Relaxed structures from a DFT study of N on S's site next to N on S's site in WS2 (P63/mmc); 2H polytype, at the measured lattice

They can include metastable forms, forms that only their symmetry keeps from distorting, and reference structures, such as a clean host or a free molecule. Many lattices were held, and may come from another functional. Learned potentials proposed many of the starting structures, and made any amorphous part.

A supercell with the defect (2 N, 78 S and 40 W atoms), relaxed in r2SCAN:
120
Lattice="6.306 -10.9223 0 3.153 0 12.323 -11.0355 -8.1917 0" pbc="T T T"
S -3.156 -18.207 1.502
S -4.731 -15.474 1.508
S -1.577 -15.471 1.51
S -6.307 -12.744 1.507
S -3.152 -12.743 1.512
S 0 -12.741 1.514
S 3.154 -12.74 1.509
S -7.888 -10.009 1.502
S -4.73 -10.012 1.508
S -1.577 -10.013 1.514
S 1.576 -10.014 1.513
S 4.727 -10.016 1.506
S -6.307 -7.281 1.505
S -3.153 -7.281 1.51
S -0.001 -7.283 1.512
S 3.152 -7.284 1.51
S 1.573 -4.552 1.503
S -4.73 -4.548 1.51
S -1.578 -4.55 1.507
S -0.003 -1.815 1.498
W -4.731 -17.295 3.071
W -1.577 -17.294 3.068
W -6.307 -14.564 3.075
W -3.154 -14.565 3.076
W 0 -14.562 3.077
W -7.884 -11.832 3.067
W -4.731 -11.834 3.073
W -1.576 -11.833 3.08
W 1.577 -11.834 3.078
W 4.73 -11.833 3.074
W -9.462 -9.102 3.071
W -6.307 -9.102 3.07
W -3.153 -9.101 3.076
W 0 -9.104 3.078
W 3.154 -9.104 3.076
W -4.73 -6.37 3.073
W -1.577 -6.371 3.075
W 1.577 -6.371 3.075
W -3.153 -3.64 3.075
W 0 -3.639 3.068
S -3.154 -18.202 4.635
S -4.731 -15.476 4.642
S -1.578 -15.477 4.642
S -6.31 -12.742 4.64
S -3.157 -12.744 4.644
S 0 -12.744 4.647
S 3.155 -12.744 4.644
S -7.884 -10.015 4.632
S -4.731 -10.014 4.638
S -1.579 -10.012 4.646
S 1.577 -10.013 4.646
S 4.731 -10.013 4.642
S -6.308 -7.28 4.636
S -3.155 -7.281 4.643
S 0 -7.281 4.643
S 3.153 -7.282 4.643
S -4.729 -4.552 4.643
S -1.574 -4.549 4.64
S 1.576 -4.549 4.638
S -0.001 -1.823 4.637
S -6.299 -9.104 7.532
S 1.587 -0.913 7.529
S -1.569 -17.303 7.695
S -3.148 -14.57 7.727
S 0.001 -14.576 7.724
S 3.164 -14.57 7.716
S -4.73 -11.831 7.719
S -1.577 -11.843 7.723
S 1.58 -11.846 7.719
S 4.744 -11.844 7.707
S -3.155 -9.108 7.711
S 0 -9.11 7.716
S 3.153 -9.112 7.705
S 6.313 -9.106 7.694
S -4.721 -6.37 7.697
S -1.561 -6.366 7.709
S 1.587 -6.378 7.711
S 4.735 -6.382 7.714
S 0.02 -3.635 7.711
S 3.164 -3.63 7.718
W 7.89 -10.103 9.217
W -4.814 -9.964 9.237
W -6.3 -7.371 9.218
W 0.101 -1.773 9.233
W 3.16 -1.727 9.219
W -1.574 -15.507 9.279
W 1.585 -15.487 9.277
W 0 -12.755 9.287
W 3.168 -12.751 9.276
W -3.164 -12.741 9.285
W -1.583 -10.019 9.279
W 1.582 -10.021 9.278
W 4.741 -10.019 9.264
W -3.148 -7.28 9.265
W 0.008 -7.284 9.276
W 3.159 -7.293 9.277
W 6.312 -7.3 9.276
W 1.594 -4.551 9.274
W 4.728 -4.556 9.278
W -1.552 -4.542 9.276
N -6.342 -9.114 10.244
N 1.629 -0.923 10.243
S -1.57 -17.404 10.812
S -3.151 -14.584 10.84
S 0.003 -14.592 10.842
S 3.169 -14.571 10.839
S -4.762 -11.788 10.829
S -1.582 -11.836 10.846
S 1.59 -11.843 10.843
S 4.795 -11.842 10.814
S 6.348 -9.157 10.818
S -3.203 -9.103 10.817
S -0.001 -9.107 10.84
S 3.166 -9.117 10.838
S -4.755 -6.42 10.818
S -1.567 -6.368 10.836
S 1.588 -6.374 10.839
S 4.735 -6.385 10.841
S 0.048 -3.593 10.823
S 3.161 -3.567 10.809
